Relaxed structures from a DFT study of CN on Te's site in free-standing monolayer 2H-MoTe2

They can include metastable forms and reference structures, such as a clean host or a free molecule. Learned potentials proposed many of the starting structures, and made any amorphous part.

A slab (CMo36NTe71, charge +2, net moment 1 μB), relaxed in r2SCAN+rVV10:
109
Lattice="21.2375 0 0 -10.6187 18.3922 0 0 0 20" pbc="T T F"
Te 0 2.031 8.123
Te -8.793 17.327 8.146
Te 8.794 17.327 8.145
Te -0.001 8.188 8.236
Te 8.842 11.216 8.24
Te 12.396 11.216 8.241
Te -7.061 14.281 8.229
Te 7.062 14.281 8.227
Te 10.619 14.276 8.221
Te 10.619 2.046 8.289
Te 3.49 2.07 8.277
Te 7.063 2.054 8.285
Te 14.175 2.055 8.284
Te 17.748 2.071 8.277
Te -1.774 5.108 8.258
Te 1.773 5.107 8.256
Te 5.308 5.098 8.263
Te 8.846 5.101 8.278
Te 12.391 5.101 8.278
Te 15.929 5.099 8.264
Te -3.537 8.172 8.258
Te 3.535 8.173 8.258
Te 7.078 8.157 8.265
Te 10.619 8.153 8.263
Te 14.159 8.158 8.267
Te -5.303 11.228 8.253
Te -1.77 11.245 8.261
Te 1.769 11.245 8.259
Te 5.302 11.228 8.251
Te -3.532 14.309 8.259
Te -0.001 14.315 8.268
Te 3.531 14.31 8.257
Te -5.301 17.374 8.258
Te -1.771 17.384 8.276
Te 1.771 17.384 8.276
Te 5.301 17.375 8.257
Mo 10.619 18.293 9.913
Mo 3.498 0 10.022
Mo 17.74 -0.001 10.021
Mo 0.001 6.146 10.035
Mo 10.619 12.238 10.028
Mo 7.08 12.254 10.04
Mo 14.157 12.254 10.042
Mo -8.843 15.327 10.002
Mo -5.32 15.319 10.045
Mo 5.32 15.319 10.043
Mo 8.843 15.328 10.001
Mo 7.065 0.007 10.071
Mo 10.619 -0.001 10.08
Mo 14.172 0.009 10.07
Mo -1.649 3.072 10.056
Mo 1.649 3.074 10.056
Mo 5.269 3.069 10.076
Mo 8.841 3.069 10.082
Mo 12.397 3.069 10.082
Mo 15.969 3.069 10.076
Mo 3.547 6.128 10.058
Mo 7.066 6.119 10.071
Mo 10.619 6.12 10.074
Mo 14.169 6.119 10.072
Mo 17.688 6.13 10.059
Mo -5.306 9.188 10.057
Mo -1.76 9.192 10.053
Mo 1.758 9.194 10.052
Mo 5.307 9.189 10.055
Mo 8.851 9.189 10.055
Mo 12.385 9.188 10.056
Mo -3.547 12.264 10.055
Mo 0.001 12.263 10.058
Mo 3.545 12.265 10.053
Mo -1.772 15.337 10.066
Mo 1.772 15.336 10.065
C 0.002 1.551 10.984
N 0.001 2.636 11.547
Te 3.44 2.047 11.837
Te 17.797 2.045 11.837
Te -1.759 5.121 11.837
Te 1.759 5.121 11.838
Te -5.316 11.238 11.85
Te 5.315 11.239 11.847
Te 8.851 11.239 11.841
Te 12.385 11.239 11.842
Te -7.099 14.305 11.831
Te 7.099 14.304 11.828
Te 10.618 14.301 11.798
Te -8.881 17.367 11.797
Te -5.348 17.374 11.838
Te 5.348 17.373 11.835
Te 8.881 17.367 11.797
Te 7.051 2.047 11.872
Te 10.618 2.044 11.877
Te 14.187 2.047 11.872
Te 5.293 5.107 11.876
Te 8.841 5.111 11.876
Te 12.394 5.11 11.877
Te 15.942 5.107 11.877
Te -3.533 8.177 11.855
Te 0 8.171 11.856
Te 3.533 8.178 11.852
Te 7.078 8.174 11.856
Te 10.618 8.173 11.861
Te 14.159 8.174 11.858
Te -1.773 11.241 11.851
Te 1.774 11.241 11.85
Te -3.551 14.31 11.853
Te 0 14.307 11.86
Te 3.552 14.31 11.851
Te -1.782 17.375 11.872
Te 1.783 17.374 11.87

A slab (CMo36NTe71, charge +1), relaxed in r2SCAN+rVV10:
109
Lattice="21.2375 0 0 -10.6187 18.3922 0 0 0 20" pbc="T T F"
Te 0 2.035 8.129
Te 0 8.191 8.24
Te 8.845 11.219 8.243
Te 12.393 11.219 8.243
Te -7.062 14.283 8.235
Te 7.063 14.283 8.235
Te 10.619 14.28 8.222
Te -8.796 17.329 8.154
Te 8.797 17.329 8.154
Te 3.491 2.071 8.281
Te 7.061 2.056 8.282
Te 10.619 2.051 8.285
Te 14.177 2.056 8.282
Te 17.747 2.071 8.281
Te -1.772 5.109 8.255
Te 1.773 5.109 8.255
Te 5.309 5.102 8.265
Te 8.848 5.103 8.276
Te 12.39 5.103 8.276
Te 15.929 5.102 8.265
Te -3.539 8.174 8.256
Te 3.54 8.174 8.256
Te 7.078 8.161 8.263
Te 10.619 8.158 8.262
Te 14.16 8.161 8.263
Te -5.303 11.232 8.252
Te -1.769 11.247 8.258
Te 1.77 11.247 8.258
Te 5.304 11.232 8.252
Te -3.534 14.311 8.258
Te 0 14.318 8.265
Te 3.535 14.311 8.258
Te -5.301 17.379 8.256
Te -1.771 17.386 8.276
Te 1.772 17.386 8.276
Te 5.302 17.379 8.256
Mo 10.619 18.301 9.921
Mo 3.5 -0.002 10.023
Mo 0 6.145 10.033
Mo -1.766 9.195 10.048
Mo 1.766 9.195 10.049
Mo 10.619 12.248 10.029
Mo 7.082 12.252 10.04
Mo 14.156 12.252 10.04
Mo -8.847 15.327 10.005
Mo -5.318 15.328 10.044
Mo 5.319 15.328 10.044
Mo 8.848 15.327 10.005
Mo 7.12 18.39 10.023
Mo 7.064 0.011 10.068
Mo 10.619 0.008 10.075
Mo 14.174 0.011 10.068
Mo -1.652 3.079 10.057
Mo 1.653 3.079 10.057
Mo 5.272 3.072 10.074
Mo 8.838 3.069 10.077
Mo 12.4 3.068 10.077
Mo 15.966 3.072 10.074
Mo 3.543 6.13 10.055
Mo 7.072 6.123 10.067
Mo 10.619 6.126 10.07
Mo 14.166 6.123 10.067
Mo 17.695 6.13 10.055
Mo -5.308 9.192 10.052
Mo 5.308 9.192 10.053
Mo 8.85 9.188 10.053
Mo 12.389 9.187 10.053
Mo -3.544 12.265 10.051
Mo 0 12.269 10.054
Mo 3.545 12.265 10.051
Mo -1.774 15.335 10.062
Mo 1.775 15.335 10.062
C 0 1.559 10.989
N 0 2.647 11.547
Te 3.445 2.049 11.835
Te 17.793 2.049 11.834
Te -1.759 5.127 11.836
Te 1.759 5.127 11.837
Te -3.536 8.18 11.848
Te 0 8.176 11.846
Te 3.536 8.18 11.848
Te -5.314 11.241 11.844
Te -1.771 11.243 11.845
Te 1.772 11.243 11.845
Te 5.315 11.241 11.844
Te 8.854 11.238 11.838
Te 12.385 11.238 11.838
Te -7.096 14.304 11.825
Te -3.551 14.31 11.847
Te 3.552 14.31 11.848
Te 7.097 14.304 11.825
Te 10.619 14.303 11.804
Te -8.879 17.368 11.799
Te -5.344 17.377 11.837
Te 5.345 17.377 11.837
Te 8.88 17.368 11.799
Te 7.052 2.049 11.868
Te 10.619 2.049 11.871
Te 14.186 2.049 11.868
Te 5.297 5.113 11.869
Te 8.845 5.112 11.869
Te 12.394 5.112 11.869
Te 15.942 5.113 11.868
Te 7.078 8.176 11.853
Te 10.619 8.175 11.856
Te 14.161 8.176 11.853
Te 0 14.31 11.854
Te -1.78 17.376 11.862
Te 1.781 17.376 11.862

A slab (CMo36NTe71, net moment 1 μB), relaxed in r2SCAN+rVV10:
109
Lattice="21.2375 0 0 -10.6187 18.3922 0 0 0 20" pbc="T T F"
Te 0.008 2.124 8.082
Te 3.579 2.019 8.194
Te 5.323 5.124 8.243
Te 1.776 5.203 8.186
Te 7.093 2.04 8.27
Te 10.631 2.046 8.279
Te 14.175 2.045 8.294
Te 17.722 2.052 8.29
Te -1.773 5.082 8.318
Te 8.867 5.115 8.274
Te 12.407 5.116 8.297
Te 15.944 5.119 8.295
Te -3.537 8.167 8.317
Te -0.014 8.201 8.277
Te 3.545 8.211 8.26
Te 7.091 8.188 8.271
Te 10.635 8.182 8.29
Te 14.171 8.177 8.313
Te -5.308 11.237 8.316
Te -1.78 11.243 8.307
Te 5.308 11.249 8.27
Te 8.855 11.246 8.298
Te 12.403 11.241 8.317
Te 1.761 11.254 8.282
Te -7.086 14.303 8.304
Te -3.555 14.306 8.316
Te -0.009 14.308 8.289
Te 3.541 14.313 8.291
Te 7.073 14.296 8.259
Te 10.634 14.286 8.282
Te -5.325 17.359 8.28
Te -1.773 17.369 8.288
Te 1.771 17.374 8.285
Te 5.317 17.369 8.26
Te 8.911 17.376 8.347
Te -8.937 17.381 8.368
Mo 1.795 3.131 9.94
Mo 5.295 3.078 10.031
Mo 3.542 6.147 10.03
Mo 3.533 0.03 10.054
Mo 7.065 0.001 10.072
Mo 10.618 0.009 10.078
Mo 17.68 0.004 10.063
Mo -0.043 0.316 10.097
Mo -1.676 2.982 10.084
Mo 8.855 3.071 10.067
Mo 12.395 3.065 10.081
Mo 15.945 3.083 10.085
Mo -3.531 6.114 10.111
Mo 0.019 6.137 10.05
Mo 7.081 6.135 10.054
Mo 10.626 6.137 10.081
Mo 14.179 6.127 10.1
Mo -5.3 9.193 10.113
Mo -1.764 9.193 10.1
Mo 1.768 9.202 10.069
Mo 5.312 9.205 10.063
Mo 8.854 9.192 10.078
Mo 12.395 9.19 10.101
Mo -7.064 12.269 10.113
Mo -3.543 12.258 10.108
Mo -0.001 12.268 10.089
Mo 3.541 12.256 10.074
Mo 7.058 12.267 10.075
Mo 10.622 12.263 10.097
Mo 8.843 15.229 10.078
Mo -5.333 15.34 10.102
Mo -1.77 15.333 10.091
Mo 1.762 15.332 10.079
Mo 5.329 15.339 10.072
Mo 12.375 15.267 10.113
Mo 3.557 18.381 10.075
C 0.383 2.349 11.067
N -0.517 1.828 11.723
Te 3.493 2.08 11.809
Te 7.057 2.06 11.844
Te 1.782 5.102 11.817
Te 5.303 5.114 11.833
Te 3.545 8.171 11.849
Te -8.928 17.443 11.829
Te 8.888 17.366 11.801
Te 10.617 2.05 11.872
Te 14.171 2.037 11.868
Te 17.715 2.035 11.855
Te -1.72 5.051 11.861
Te 8.843 5.113 11.86
Te 12.391 5.106 11.879
Te 15.939 5.099 11.906
Te -3.524 8.163 11.902
Te 0.015 8.163 11.872
Te 7.076 8.171 11.859
Te 10.615 8.173 11.885
Te 14.162 8.169 11.9
Te -5.304 11.238 11.91
Te -1.762 11.242 11.893
Te 1.774 11.24 11.872
Te 5.305 11.235 11.871
Te 8.836 11.238 11.871
Te 12.389 11.239 11.893
Te -7.082 14.313 11.918
Te -3.547 14.32 11.887
Te 0.002 14.313 11.883
Te 3.547 14.311 11.858
Te 7.065 14.295 11.891
Te 10.609 14.29 11.914
Te -5.342 17.402 11.874
Te -1.779 17.386 11.872
Te 1.774 17.376 11.869
Te 5.329 17.372 11.879

A slab (CMo36NTe71, net moment 1 μB), relaxed in r2SCAN+rVV10:
109
Lattice="21.2375 0 0 -10.6187 18.3922 0 0 0 20" pbc="T T F"
Te 17.621 2.023 8.121
Te -0.011 2.09 8.135
Te -1.801 5.196 8.124
Te 3.601 2.006 8.19
Te 10.615 2.038 8.235
Te 14.125 2.037 8.214
Te 8.834 5.109 8.243
Te 12.363 5.115 8.231
Te 15.898 5.12 8.214
Te -3.553 8.213 8.227
Te 0.001 8.203 8.219
Te 10.599 8.182 8.246
Te 14.138 8.191 8.225
Te -5.314 11.255 8.237
Te -1.762 11.255 8.234
Te 12.375 11.251 8.248
Te -7.075 14.309 8.238
Te -3.521 14.301 8.24
Te 0.02 14.301 8.247
Te 10.616 14.319 8.25
Te -5.272 17.347 8.225
Te -8.832 17.379 8.245
Te -1.75 17.362 8.238
Te 1.778 17.361 8.242
Te 5.32 17.366 8.247
Te 7.094 2.036 8.25
Te 1.726 5.021 8.315
Te 5.293 5.096 8.251
Te 3.529 8.14 8.259
Te 7.063 8.168 8.266
Te 1.783 11.231 8.265
Te 5.315 11.234 8.266
Te 8.842 11.245 8.256
Te 3.558 14.301 8.255
Te 7.102 14.321 8.264
Te 8.908 17.42 8.257
Mo 19.309 3.157 9.9
Mo 14.161 0.011 10.027
Mo 0.078 0.095 10.032
Mo 17.727 0.052 10.006
Mo 1.859 2.848 10.039
Mo 5.307 3.043 10.04
Mo 15.913 3.047 9.988
Mo 8.862 3.067 10.037
Mo 12.381 3.066 10.025
Mo 7.067 6.109 10.049
Mo 10.601 6.134 10.036
Mo 14.136 6.144 10.012
Mo 17.688 6.142 9.99
Mo -0.102 6.165 10.002
Mo -1.764 9.216 10.026
Mo 1.763 9.17 10.047
Mo 12.378 9.201 10.035
Mo 15.908 9.208 10.023
Mo -7.083 12.272 10.035
Mo -3.533 12.261 10.034
Mo 0.001 12.262 10.044
Mo 10.611 12.276 10.047
Mo -8.843 15.33 10.037
Mo -5.295 15.319 10.032
Mo -1.752 15.325 10.038
Mo 1.787 15.325 10.045
Mo 5.327 15.333 10.049
Mo -7.028 18.382 10.02
Mo -3.52 18.373 10.034
Mo 0.01 18.39 10.036
Mo 3.536 6.099 10.055
Mo 5.29 9.185 10.057
Mo 8.84 9.202 10.05
Mo 3.552 12.265 10.055
Mo 7.088 12.271 10.057
Mo 8.874 15.37 10.053
C -0.409 2.366 10.896
N 0.506 1.769 11.45
Te 7.097 2.032 11.824
Te 10.628 2.042 11.83
Te 14.161 2.056 11.814
Te 17.7 2.076 11.794
Te 1.694 4.994 11.757
Te -1.808 5.106 11.795
Te 5.294 5.082 11.847
Te 8.846 5.104 11.84
Te 12.384 5.113 11.817
Te 15.917 5.109 11.779
Te -3.55 8.175 11.8
Te -0.02 8.165 11.835
Te 7.068 8.162 11.84
Te 10.613 8.175 11.835
Te 14.151 8.175 11.822
Te -5.312 11.242 11.824
Te -1.77 11.24 11.835
Te 1.771 11.227 11.834
Te 5.313 11.235 11.849
Te 8.85 11.245 11.849
Te 12.387 11.245 11.831
Te -7.07 14.309 11.83
Te -3.526 14.3 11.829
Te 0.013 14.304 11.837
Te 3.556 14.312 11.846
Te 7.102 14.332 11.844
Te 10.629 14.325 11.843
Te -8.817 17.382 11.815
Te -5.284 17.351 11.831
Te -1.752 17.365 11.834
Te 1.786 17.375 11.83
Te 5.341 17.402 11.811
Te 8.914 17.466 11.815
Te 3.607 1.982 11.879
Te 3.519 8.137 11.85

A slab (CMo36NTe71, net moment 1 μB), relaxed in r2SCAN+rVV10:
109
Lattice="21.2375 0 0 -10.6187 18.3922 0 0 0 20" pbc="T T F"
Te -0.011 2.05 7.997
Te 3.553 2.039 8.16
Te 7.084 2.044 8.224
Te 10.622 2.046 8.24
Te 14.162 2.045 8.242
Te 17.721 2.061 8.246
Te -1.773 5.08 8.246
Te 1.76 5.107 8.188
Te 5.307 5.112 8.215
Te 8.848 5.112 8.242
Te 12.388 5.112 8.249
Te 15.925 5.112 8.225
Te -3.538 8.171 8.244
Te 0 8.18 8.218
Te 3.538 8.169 8.239
Te 7.077 8.176 8.245
Te 10.616 8.177 8.246
Te 14.156 8.174 8.249
Te -5.309 11.237 8.24
Te -1.766 11.236 8.244
Te 1.775 11.237 8.244
Te 5.313 11.238 8.245
Te 8.847 11.241 8.245
Te 12.386 11.24 8.243
Te -7.077 14.301 8.224
Te -3.532 14.298 8.234
Te 0.007 14.301 8.238
Te 3.544 14.302 8.243
Te 7.084 14.31 8.239
Te 10.616 14.306 8.215
Te -8.837 17.362 8.16
Te -5.29 17.36 8.195
Te -1.76 17.368 8.233
Te 1.774 17.37 8.243
Te 5.305 17.368 8.217
Te 8.845 17.38 8.187
Mo 0.026 0.107 9.896
Mo 1.69 2.99 9.896
Mo 3.541 0 9.96
Mo 10.621 0.003 10.033
Mo 17.701 0.001 10.003
Mo -1.642 2.991 10.013
Mo 5.289 3.066 9.995
Mo 8.845 3.064 10.03
Mo 12.39 3.065 10.037
Mo 15.936 3.083 10.028
Mo 0.001 6.128 10.004
Mo 3.525 6.098 10.008
Mo 7.067 6.125 10.03
Mo 10.615 6.135 10.041
Mo 14.168 6.126 10.04
Mo 17.688 6.115 10.029
Mo -5.308 9.195 10.038
Mo -1.759 9.185 10.032
Mo 1.762 9.184 10.03
Mo 5.305 9.192 10.038
Mo 8.849 9.197 10.041
Mo 12.384 9.198 10.041
Mo -7.079 12.267 10.031
Mo -3.541 12.258 10.034
Mo 0.004 12.261 10.036
Mo 3.546 12.259 10.039
Mo 7.081 12.268 10.038
Mo 10.618 12.276 10.03
Mo -8.859 15.346 9.996
Mo -5.309 15.335 10.013
Mo -1.765 15.324 10.029
Mo 1.773 15.324 10.036
Mo 5.316 15.341 10.029
Mo 8.871 15.358 10.008
Mo -3.546 18.389 10.012
Mo 3.555 18.389 10.031
C 0.134 1.966 11.044
Te 3.454 2.04 11.747
Te -8.889 17.449 11.747
Te 7.048 2.042 11.804
Te 10.613 2.044 11.829
Te 14.171 2.042 11.824
Te 17.74 2.04 11.779
Te 1.728 5 11.763
Te -1.744 5.073 11.78
Te 5.285 5.087 11.812
Te 8.837 5.105 11.827
Te 12.389 5.109 11.832
Te 15.938 5.104 11.843
Te 0.005 8.149 11.826
Te 3.526 8.137 11.815
Te -3.531 8.164 11.824
Te 7.072 8.166 11.83
Te 10.616 8.177 11.839
Te 14.159 8.175 11.832
Te -5.312 11.245 11.83
Te -1.768 11.233 11.825
Te 1.773 11.229 11.827
Te 5.313 11.238 11.834
Te 8.853 11.251 11.83
Te 12.386 11.253 11.827
Te -7.093 14.335 11.805
Te -3.547 14.313 11.818
Te 0.001 14.305 11.83
Te 3.551 14.309 11.827
Te 7.105 14.337 11.815
Te 10.626 14.339 11.812
Te -5.337 17.387 11.794
Te -1.779 17.374 11.817
Te 1.777 17.372 11.825
Te 5.334 17.38 11.825
Te 8.922 17.463 11.762
N -0.538 2.353 12.003

A slab (CMo36NTe71, net moment 1 μB), relaxed in r2SCAN+rVV10:
109
Lattice="21.2375 0 0 -10.6187 18.3922 0 0 0 20" pbc="T T F"
Te 0.013 2.122 8.079
Te 3.585 2.018 8.196
Te 5.329 5.123 8.248
Te 1.782 5.203 8.188
Te 7.098 2.037 8.275
Te 10.635 2.043 8.285
Te 14.179 2.041 8.298
Te 17.727 2.048 8.292
Te -1.768 5.081 8.319
Te 8.872 5.112 8.281
Te 12.411 5.112 8.302
Te 15.947 5.116 8.296
Te -3.533 8.165 8.318
Te -0.008 8.201 8.279
Te 3.551 8.21 8.267
Te 7.096 8.186 8.279
Te 10.639 8.179 8.297
Te 14.174 8.174 8.316
Te -5.304 11.235 8.319
Te -1.775 11.242 8.311
Te 5.313 11.246 8.279
Te 8.859 11.242 8.306
Te 12.406 11.237 8.322
Te 1.767 11.252 8.289
Te -7.083 14.299 8.308
Te -3.55 14.303 8.319
Te -0.004 14.306 8.295
Te 3.546 14.309 8.299
Te 7.077 14.292 8.267
Te 10.637 14.281 8.287
Te -5.321 17.356 8.283
Te -1.769 17.366 8.294
Te 1.776 17.37 8.292
Te 5.322 17.364 8.266
Te -8.934 17.378 8.371
Te 8.916 17.373 8.351
Mo 1.798 3.129 9.941
Mo 5.299 3.076 10.035
Mo 3.548 6.144 10.034
Mo 3.536 0.029 10.055
Mo 10.623 0.005 10.084
Mo 17.685 0.001 10.066
Mo -0.04 0.319 10.098
Mo -1.668 2.978 10.084
Mo 8.86 3.067 10.073
Mo 12.4 3.062 10.087
Mo 15.951 3.081 10.088
Mo -3.527 6.111 10.111
Mo 0.024 6.136 10.051
Mo 7.086 6.133 10.061
Mo 10.632 6.134 10.088
Mo 14.183 6.124 10.104
Mo -5.295 9.191 10.115
Mo -1.76 9.19 10.102
Mo 1.772 9.2 10.075
Mo 5.318 9.203 10.072
Mo 8.86 9.188 10.087
Mo 12.399 9.187 10.107
Mo -7.06 12.265 10.117
Mo -3.539 12.256 10.112
Mo 0.003 12.266 10.095
Mo 3.545 12.254 10.083
Mo 7.064 12.264 10.085
Mo 10.627 12.26 10.104
Mo 8.849 15.227 10.084
Mo -5.329 15.337 10.105
Mo -1.766 15.33 10.096
Mo 1.766 15.329 10.087
Mo 5.333 15.336 10.08
Mo 12.379 15.265 10.117
Mo -3.551 18.389 10.076
Mo 3.562 18.378 10.081
C 0.386 2.349 11.07
N -0.512 1.827 11.729
Te 3.497 2.078 11.811
Te 7.06 2.056 11.849
Te 1.786 5.1 11.819
Te 5.307 5.111 11.838
Te -8.925 17.443 11.829
Te 8.894 17.367 11.804
Te 10.621 2.046 11.878
Te 14.177 2.034 11.872
Te 17.723 2.033 11.856
Te -1.715 5.048 11.861
Te 8.848 5.109 11.867
Te 12.397 5.103 11.884
Te 15.945 5.096 11.908
Te -3.52 8.16 11.903
Te 0.019 8.16 11.876
Te 3.549 8.167 11.855
Te 7.081 8.167 11.868
Te 10.621 8.169 11.892
Te 14.168 8.166 11.903
Te -5.3 11.235 11.913
Te -1.758 11.238 11.897
Te 1.777 11.236 11.879
Te 5.31 11.233 11.881
Te 8.842 11.235 11.879
Te 12.395 11.235 11.899
Te -7.078 14.311 11.921
Te -3.543 14.317 11.891
Te 0.005 14.31 11.89
Te 3.551 14.309 11.867
Te 7.071 14.294 11.898
Te 10.614 14.289 11.92
Te -5.34 17.399 11.877
Te -1.777 17.383 11.877
Te 1.779 17.374 11.876
Te 5.335 17.371 11.885

A slab (CMo36NTe71, net moment 1 μB), relaxed in r2SCAN+rVV10:
109
Lattice="21.2375 0 0 -10.6187 18.3922 0 0 0 20" pbc="T T F"
Te 0 2.041 8.133
Te -8.786 17.322 8.147
Te 8.788 17.322 8.147
Te -1.768 5.133 8.249
Te 1.768 5.133 8.249
Te 0 8.205 8.241
Te 8.844 11.22 8.242
Te 12.395 11.219 8.242
Te -7.048 14.28 8.23
Te 7.049 14.28 8.23
Te 10.62 14.286 8.232
Te 10.619 2.049 8.286
Te 3.469 2.062 8.306
Te 7.057 2.051 8.282
Te 14.181 2.052 8.281
Te 17.768 2.063 8.305
Te 5.304 5.099 8.266
Te 8.845 5.1 8.279
Te 12.393 5.1 8.279
Te 15.934 5.1 8.266
Te -3.539 8.179 8.261
Te 3.539 8.179 8.26
Te 7.077 8.16 8.263
Te 10.619 8.158 8.263
Te 14.161 8.16 8.262
Te -5.301 11.233 8.253
Te 5.301 11.233 8.252
Te -1.767 11.251 8.255
Te 1.767 11.251 8.255
Te -3.525 14.306 8.255
Te 0 14.317 8.265
Te 3.526 14.306 8.254
Te -5.286 17.367 8.252
Te -1.768 17.383 8.277
Te 1.769 17.383 8.277
Te 5.287 17.367 8.251
Mo 10.62 18.265 9.911
Mo 0 6.17 10.037
Mo -1.765 9.208 10.049
Mo 1.765 9.208 10.049
Mo 10.619 12.242 10.025
Mo 3.538 12.265 10.05
Mo 7.08 12.253 10.037
Mo 14.159 12.253 10.037
Mo -8.819 15.325 9.999
Mo -5.301 15.318 10.042
Mo 5.302 15.318 10.042
Mo 8.821 15.326 9.999
Mo -7.099 18.346 10.023
Mo 7.101 18.346 10.023
Mo 7.071 0.006 10.067
Mo 10.619 0.005 10.074
Mo 14.168 0.007 10.067
Mo -1.629 3.135 10.061
Mo 1.629 3.134 10.061
Mo 5.28 3.074 10.073
Mo 8.836 3.063 10.076
Mo 12.402 3.063 10.076
Mo 15.958 3.074 10.073
Mo -3.539 6.134 10.056
Mo 3.54 6.134 10.056
Mo 7.067 6.124 10.066
Mo 10.619 6.125 10.068
Mo 14.171 6.125 10.066
Mo -5.311 9.196 10.052
Mo 5.311 9.196 10.051
Mo 8.848 9.188 10.05
Mo 12.39 9.187 10.051
Mo -3.537 12.264 10.05
Mo 0 12.27 10.054
Mo -1.77 15.332 10.061
Mo 1.771 15.331 10.061
C 0 1.553 10.941
N -0.001 2.647 11.498
Te 3.428 2.045 11.81
Te 17.81 2.045 11.81
Te -3.537 8.185 11.843
Te 0 8.194 11.848
Te 3.537 8.185 11.843
Te -5.313 11.243 11.841
Te -1.77 11.248 11.846
Te 1.771 11.248 11.846
Te 5.313 11.243 11.84
Te 8.853 11.241 11.833
Te 12.385 11.24 11.833
Te -7.085 14.302 11.824
Te -3.543 14.305 11.848
Te 3.544 14.305 11.848
Te 7.086 14.302 11.823
Te 10.619 14.31 11.783
Te -8.874 17.361 11.795
Te -5.329 17.365 11.841
Te 5.33 17.365 11.84
Te 8.876 17.361 11.795
Te 7.049 2.045 11.866
Te 10.619 2.047 11.867
Te 14.19 2.045 11.866
Te 5.293 5.109 11.866
Te 8.842 5.11 11.863
Te 12.396 5.11 11.863
Te 15.946 5.109 11.866
Te -1.754 5.152 11.851
Te 1.755 5.152 11.85
Te 7.077 8.176 11.85
Te 10.619 8.175 11.851
Te 14.161 8.175 11.851
Te 0.001 14.31 11.854
Te -1.777 17.373 11.861
Te 1.778 17.373 11.86

A slab (CMo36NTe71, charge +1), relaxed in HSE06:
109
Lattice="21.0747 0 0 -10.5374 18.2512 0 0 0 20" pbc="T T F"
Te 0 2.022 8.144
Te 0 8.128 8.242
Te 8.777 11.133 8.243
Te 12.298 11.133 8.244
Te -7.008 14.175 8.236
Te 7.008 14.175 8.236
Te 10.538 14.173 8.224
Te -8.73 17.198 8.161
Te 8.73 17.198 8.161
Te 7.008 2.039 8.282
Te 10.537 2.035 8.284
Te 14.068 2.039 8.282
Te 3.464 2.055 8.285
Te 17.611 2.055 8.285
Te -1.757 5.066 8.262
Te 1.757 5.066 8.262
Te 5.268 5.063 8.265
Te 8.78 5.064 8.275
Te 12.295 5.064 8.275
Te 15.807 5.063 8.265
Te -3.511 8.111 8.258
Te 3.511 8.11 8.258
Te 7.023 8.099 8.263
Te 10.538 8.096 8.261
Te 14.052 8.099 8.263
Te -5.263 11.146 8.252
Te 5.263 11.146 8.252
Te -1.755 11.16 8.259
Te 1.756 11.16 8.259
Te -3.507 14.201 8.258
Te 0 14.208 8.266
Te 3.507 14.201 8.258
Te -5.262 17.245 8.259
Te 5.262 17.245 8.258
Te -1.758 17.251 8.277
Te 1.758 17.251 8.276
Mo 10.537 18.168 9.922
Mo 3.474 -0.001 10.021
Mo 17.601 -0.001 10.021
Mo 0 6.099 10.031
Mo 3.516 6.082 10.05
Mo -5.267 9.122 10.046
Mo -1.752 9.125 10.043
Mo 1.752 9.125 10.043
Mo 5.267 9.122 10.045
Mo 8.782 9.117 10.045
Mo 12.293 9.117 10.045
Mo -3.516 12.17 10.045
Mo 0 12.174 10.048
Mo 3.517 12.171 10.044
Mo 7.027 12.159 10.033
Mo 10.537 12.155 10.022
Mo 14.048 12.159 10.033
Mo -8.778 15.21 10.001
Mo -5.276 15.21 10.038
Mo 5.277 15.21 10.037
Mo 8.778 15.21 10
Mo 7.01 0.01 10.062
Mo 10.537 0.007 10.068
Mo 14.065 0.01 10.061
Mo 5.233 3.049 10.068
Mo 8.771 3.045 10.069
Mo 12.304 3.045 10.069
Mo 15.843 3.049 10.068
Mo -1.642 3.052 10.059
Mo 1.642 3.052 10.059
Mo 7.017 6.076 10.059
Mo 10.537 6.079 10.061
Mo 14.058 6.076 10.06
Mo 17.559 6.082 10.05
Mo -1.76 15.217 10.055
Mo 1.761 15.217 10.055
C 0 1.556 11.001
N 0 2.633 11.565
Te 3.428 2.032 11.826
Te 17.647 2.032 11.825
Te -1.747 5.089 11.826
Te 1.747 5.089 11.826
Te -3.509 8.117 11.834
Te 0 8.116 11.836
Te 3.509 8.117 11.834
Te 7.023 8.113 11.838
Te 10.537 8.113 11.841
Te 14.052 8.113 11.838
Te -5.273 11.154 11.83
Te -1.758 11.157 11.831
Te 1.759 11.157 11.831
Te 5.274 11.154 11.83
Te 8.785 11.152 11.823
Te 12.289 11.152 11.823
Te -7.04 14.194 11.813
Te -3.523 14.199 11.834
Te 0 14.2 11.84
Te 3.524 14.199 11.834
Te 7.041 14.194 11.812
Te 10.537 14.193 11.791
Te -8.81 17.233 11.789
Te -5.301 17.242 11.825
Te -1.766 17.242 11.848
Te 1.766 17.242 11.848
Te 5.302 17.242 11.825
Te 8.811 17.233 11.789
Te 7 2.033 11.853
Te 10.538 2.033 11.856
Te 14.075 2.033 11.853
Te 5.258 5.074 11.855
Te 8.777 5.073 11.853
Te 12.298 5.073 11.854
Te 15.817 5.074 11.855
